Relaxed structures from a DFT study of MoOI adsorbed on Si-terminated Mo3Si(110)

They can include metastable forms and reference structures, such as a clean host or a free molecule. Learned potentials proposed many of the starting structures, and made any amorphous part.

A slab (IMo49OSi24), relaxed in rev-vdW-DF2 with the first 32 atoms held:
75
Lattice="11.9807 0 0 -3.9936 11.2955 0 0 0 22.5" pbc="T T F"
Si 5.99 0 6
Si 9.984 1.412 6
Si 1.997 2.824 6
Si 5.99 4.236 6
Si -1.997 5.648 6
Si 1.997 7.06 6
Si 5.99 8.472 6
Si -1.997 9.884 6
Mo 0.499 0.706 6.865
Mo 3.494 0.706 6.865
Mo -0.499 3.53 6.865
Mo 8.486 3.53 6.865
Mo 4.493 6.354 6.865
Mo 7.488 6.354 6.865
Mo 0.499 9.178 6.865
Mo 3.494 9.178 6.865
Mo 7.987 0.706 7.729
Mo 5.99 2.118 7.729
Mo 3.994 3.53 7.729
Mo 1.997 4.942 7.729
Mo 0 6.354 7.729
Mo -1.997 7.766 7.729
Mo 7.987 9.178 7.729
Mo 5.99 10.589 7.729
Mo 1.498 2.118 8.594
Mo 10.483 2.118 8.594
Mo 6.489 4.942 8.594
Mo 9.485 4.942 8.594
Mo 2.496 7.766 8.594
Mo 5.491 7.766 8.594
Mo -1.498 10.589 8.594
Mo 1.498 10.589 8.594
Si 0.009 0.009 9.427
Si 3.991 1.42 9.428
Si 7.984 2.831 9.441
Si 0.012 4.228 9.435
Si 7.974 7.058 9.444
Si 0.003 8.487 9.44
Si 3.991 9.873 9.441
Si 4.005 5.667 9.452
Mo 9.437 0.62 10.311
Mo 6.523 0.801 10.341
Mo 5.42 3.45 10.334
Mo 2.581 3.613 10.318
Mo -1.469 6.406 10.279
Mo 6.557 9.258 10.313
Mo 1.433 6.309 10.363
Mo -2.516 9.105 10.363
Mo 1.995 0.732 11.12
Mo -0.007 2.12 11.15
Mo 2.022 9.207 11.117
Mo 0 10.622 11.097
Mo 9.976 3.521 11.151
Mo 7.98 4.937 11.164
Mo 5.989 6.348 11.171
Mo 4 7.783 11.186
Mo 0.432 4.849 12.05
Mo 7.563 2.217 12.084
Mo 3.518 5.02 12.127
Mo 8.459 7.678 12.085
Mo -0.423 7.84 12.061
Mo 4.503 10.529 12.103
Mo 7.58 10.649 12.095
Mo 4.396 1.995 12.203
Si 6.154 0.064 12.729
Si 9.955 1.339 12.684
Si 2.022 2.895 12.682
Si 5.918 4.149 12.708
Si -1.934 5.714 12.697
Si 6.073 8.533 12.695
Si 1.993 7.021 12.787
Si -1.971 9.884 12.788
Mo 0.428 9.869 13.611
O 0.939 7.926 13.85
I 3.945 0.971 14.999

A slab (IMo49OSi24), relaxed in rev-vdW-DF2 with the first 32 atoms held:
75
Lattice="11.9807 0 0 -3.9936 11.2955 0 0 0 22.5" pbc="T T F"
Si 5.99 0 6
Si 9.984 1.412 6
Si 1.997 2.824 6
Si 5.99 4.236 6
Si -1.997 5.648 6
Si 1.997 7.06 6
Si 5.99 8.472 6
Si -1.997 9.884 6
Mo 0.499 0.706 6.865
Mo 3.494 0.706 6.865
Mo -0.499 3.53 6.865
Mo 8.486 3.53 6.865
Mo 4.493 6.354 6.865
Mo 7.488 6.354 6.865
Mo 0.499 9.178 6.865
Mo 3.494 9.178 6.865
Mo 7.987 0.706 7.729
Mo 5.99 2.118 7.729
Mo 3.994 3.53 7.729
Mo 1.997 4.942 7.729
Mo 0 6.354 7.729
Mo -1.997 7.766 7.729
Mo 7.987 9.178 7.729
Mo 5.99 10.589 7.729
Mo 1.498 2.118 8.594
Mo 10.483 2.118 8.594
Mo 6.489 4.942 8.594
Mo 9.485 4.942 8.594
Mo 2.496 7.766 8.594
Mo 5.491 7.766 8.594
Mo -1.498 10.589 8.594
Mo 1.498 10.589 8.594
Si 0.002 0.003 9.448
Si 3.994 1.401 9.446
Si 7.996 2.837 9.44
Si -0.013 4.226 9.44
Si 4.005 5.666 9.444
Si 7.99 7.053 9.427
Si 0.012 8.487 9.441
Si 3.984 9.879 9.428
Mo 9.42 0.625 10.323
Mo 6.545 0.798 10.313
Mo 5.425 3.488 10.349
Mo 2.537 3.58 10.267
Mo 1.462 6.266 10.33
Mo -1.429 6.442 10.314
Mo -2.55 9.091 10.325
Mo 6.54 9.246 10.358
Mo 6.034 6.362 11.111
Mo 3.995 7.794 11.114
Mo 1.993 0.699 11.17
Mo -0.004 2.109 11.17
Mo 9.99 3.524 11.161
Mo 7.998 4.949 11.151
Mo 2.005 9.193 11.157
Mo -0.005 10.591 11.168
Mo 4.462 2.109 12.102
Mo 7.529 2.195 12.109
Mo 0.471 4.885 12.092
Mo 3.548 5.083 12.096
Mo 8.452 7.697 12.102
Mo -0.434 7.82 12.119
Mo 4.436 10.538 12.097
Mo 7.529 10.646 12.115
Si 6.027 0.084 12.685
Si 9.933 1.347 12.698
Si 2.061 2.918 12.687
Si -1.941 5.71 12.686
Si 1.972 7.036 12.741
Si -2.038 9.812 12.698
Si 6.026 4.173 12.845
Si 6.002 8.499 12.769
Mo 4.832 6.454 13.712
O 6 5.104 14.302
I 3.175 7.73 15.444

A slab (IMo49OSi24), relaxed in rev-vdW-DF2 with the first 32 atoms held:
75
Lattice="11.9807 0 0 -3.9936 11.2955 0 0 0 22.5" pbc="T T F"
Si 5.99 0 6
Si 9.984 1.412 6
Si 1.997 2.824 6
Si 5.99 4.236 6
Si -1.997 5.648 6
Si 1.997 7.06 6
Si 5.99 8.472 6
Si -1.997 9.884 6
Mo 0.499 0.706 6.865
Mo 3.494 0.706 6.865
Mo -0.499 3.53 6.865
Mo 8.486 3.53 6.865
Mo 4.493 6.354 6.865
Mo 7.488 6.354 6.865
Mo 0.499 9.178 6.865
Mo 3.494 9.178 6.865
Mo 7.987 0.706 7.729
Mo 5.99 2.118 7.729
Mo 3.994 3.53 7.729
Mo 1.997 4.942 7.729
Mo 0 6.354 7.729
Mo -1.997 7.766 7.729
Mo 7.987 9.178 7.729
Mo 5.99 10.589 7.729
Mo 1.498 2.118 8.594
Mo 10.483 2.118 8.594
Mo 6.489 4.942 8.594
Mo 9.485 4.942 8.594
Mo 2.496 7.766 8.594
Mo 5.491 7.766 8.594
Mo -1.498 10.589 8.594
Mo 1.498 10.589 8.594
Si 0.013 0.016 9.444
Si 3.992 1.402 9.428
Si 7.997 2.837 9.44
Si -0.007 4.236 9.427
Si 3.995 5.651 9.448
Si 7.983 7.044 9.441
Si 0.011 8.488 9.441
Si 3.983 9.881 9.446
Mo 6.557 0.789 10.312
Mo 5.436 3.442 10.323
Mo 1.434 6.273 10.325
Mo -1.437 6.448 10.314
Mo -2.567 9.115 10.329
Mo 6.523 9.232 10.266
Mo 9.468 0.629 10.35
Mo 2.543 3.6 10.359
Mo 2.022 0.716 11.115
Mo -0.007 2.162 11.112
Mo 9.987 3.543 11.151
Mo 7.979 4.945 11.161
Mo 5.983 6.347 11.17
Mo 3.988 7.76 11.17
Mo 2 9.174 11.168
Mo 0.012 10.603 11.157
Mo 4.463 2.049 12.097
Mo 7.546 2.183 12.109
Mo 0.447 4.887 12.103
Mo 3.533 4.999 12.117
Mo 8.444 7.722 12.092
Mo -0.47 7.846 12.118
Mo 4.494 10.556 12.1
Mo 7.605 10.687 12.098
Si 6.057 0.063 12.685
Si 5.946 4.166 12.698
Si -1.956 5.721 12.686
Si 1.942 6.997 12.698
Si 6.058 8.564 12.686
Si -2.009 9.853 12.744
Si 9.912 1.425 12.846
Si 2.018 2.843 12.77
Mo 0.477 1.061 13.711
O 10.796 1.708 14.306
I -1.755 11.208 15.437

A slab (IMo49OSi24), relaxed in rev-vdW-DF2 with the first 32 atoms held:
75
Lattice="11.9807 0 0 -3.9936 11.2955 0 0 0 22.5" pbc="T T F"
Si 5.99 0 6
Si 9.984 1.412 6
Si 1.997 2.824 6
Si 5.99 4.236 6
Si -1.997 5.648 6
Si 1.997 7.06 6
Si 5.99 8.472 6
Si -1.997 9.884 6
Mo 0.499 0.706 6.865
Mo 3.494 0.706 6.865
Mo -0.499 3.53 6.865
Mo 8.486 3.53 6.865
Mo 4.493 6.354 6.865
Mo 7.488 6.354 6.865
Mo 0.499 9.178 6.865
Mo 3.494 9.178 6.865
Mo 7.987 0.706 7.729
Mo 5.99 2.118 7.729
Mo 3.994 3.53 7.729
Mo 1.997 4.942 7.729
Mo 0 6.354 7.729
Mo -1.997 7.766 7.729
Mo 7.987 9.178 7.729
Mo 5.99 10.589 7.729
Mo 1.498 2.118 8.594
Mo 10.483 2.118 8.594
Mo 6.489 4.942 8.594
Mo 9.485 4.942 8.594
Mo 2.496 7.766 8.594
Mo 5.491 7.766 8.594
Mo -1.498 10.589 8.594
Mo 1.498 10.589 8.594
Si 0.007 0.002 9.445
Si 3.99 1.409 9.441
Si 7.99 2.838 9.435
Si -0.01 4.224 9.437
Si 7.993 7.057 9.431
Si 0.008 8.485 9.439
Si 3.993 9.858 9.447
Si 3.992 5.657 9.452
Mo 9.43 0.623 10.307
Mo 6.549 0.788 10.301
Mo 2.544 3.606 10.315
Mo 1.46 6.255 10.312
Mo -1.455 6.448 10.309
Mo -2.559 9.091 10.325
Mo 6.557 9.223 10.349
Mo 5.42 3.489 10.355
Mo 8.01 4.952 11.129
Mo 6.008 6.355 11.093
Mo 1.999 0.711 11.169
Mo 0.009 2.124 11.163
Mo 9.991 3.524 11.156
Mo 3.988 7.752 11.184
Mo 2.003 9.189 11.156
Mo -0.009 10.59 11.158
Mo 4.434 2.036 12.073
Mo 7.542 2.158 12.086
Mo 0.46 4.879 12.101
Mo -0.471 7.848 12.08
Mo 4.446 10.554 12.096
Mo 7.556 10.691 12.081
Mo 3.556 5.085 12.209
Mo 8.399 7.638 12.199
Si 6.031 0.067 12.682
Si 9.946 1.35 12.685
Si 2.068 2.919 12.708
Si 6.057 4.122 12.745
Si -1.933 5.693 12.674
Si 1.868 7.039 12.669
Si -2.068 9.801 12.701
Si 6.006 8.623 12.765
Mo 5.597 6.338 13.739
O 3.947 5.823 14.217
I 7.981 6.829 15.048

A slab (IMo49OSi24), relaxed in rev-vdW-DF2 with the first 32 atoms held:
75
Lattice="11.9807 0 0 -3.9936 11.2955 0 0 0 22.5" pbc="T T F"
Si 5.99 0 6
Si 9.984 1.412 6
Si 1.997 2.824 6
Si 5.99 4.236 6
Si -1.997 5.648 6
Si 1.997 7.06 6
Si 5.99 8.472 6
Si -1.997 9.884 6
Mo 0.499 0.706 6.865
Mo 3.494 0.706 6.865
Mo -0.499 3.53 6.865
Mo 8.486 3.53 6.865
Mo 4.493 6.354 6.865
Mo 7.488 6.354 6.865
Mo 0.499 9.178 6.865
Mo 3.494 9.178 6.865
Mo 7.987 0.706 7.729
Mo 5.99 2.118 7.729
Mo 3.994 3.53 7.729
Mo 1.997 4.942 7.729
Mo 0 6.354 7.729
Mo -1.997 7.766 7.729
Mo 7.987 9.178 7.729
Mo 5.99 10.589 7.729
Mo 1.498 2.118 8.594
Mo 10.483 2.118 8.594
Mo 6.489 4.942 8.594
Mo 9.485 4.942 8.594
Mo 2.496 7.766 8.594
Mo 5.491 7.766 8.594
Mo -1.498 10.589 8.594
Mo 1.498 10.589 8.594
Si 3.999 1.409 9.431
Si 7.995 2.837 9.439
Si -0.001 4.211 9.447
Si 4.001 5.65 9.445
Si 7.984 7.057 9.441
Si 0.003 8.486 9.435
Si 3.983 9.872 9.437
Si -0.001 0.009 9.452
Mo 9.447 0.607 10.312
Mo 6.532 0.8 10.31
Mo 5.428 3.443 10.325
Mo 2.563 3.575 10.349
Mo 1.443 6.27 10.307
Mo -1.438 6.436 10.301
Mo 6.538 9.254 10.315
Mo -2.567 9.136 10.355
Mo 2.013 0.707 11.093
Mo 0.023 10.6 11.13
Mo -0.006 2.105 11.184
Mo 9.99 3.542 11.156
Mo 7.979 4.942 11.158
Mo 5.992 6.358 11.169
Mo 4.002 7.772 11.163
Mo 2.004 9.172 11.156
Mo 7.516 2.201 12.08
Mo 0.452 4.906 12.096
Mo 3.562 5.043 12.081
Mo 8.427 7.683 12.073
Mo -0.445 7.805 12.086
Mo 4.453 10.526 12.101
Mo 4.406 1.99 12.199
Mo 7.55 10.733 12.21
Si 6.054 0.045 12.674
Si 9.855 1.391 12.668
Si 5.919 4.153 12.7
Si -1.956 5.715 12.682
Si 1.959 6.997 12.685
Si 6.062 8.567 12.707
Si -1.93 9.769 12.745
Si 2.012 2.975 12.765
Mo 1.605 0.689 13.741
O -0.045 0.176 14.217
I 3.989 1.177 15.049
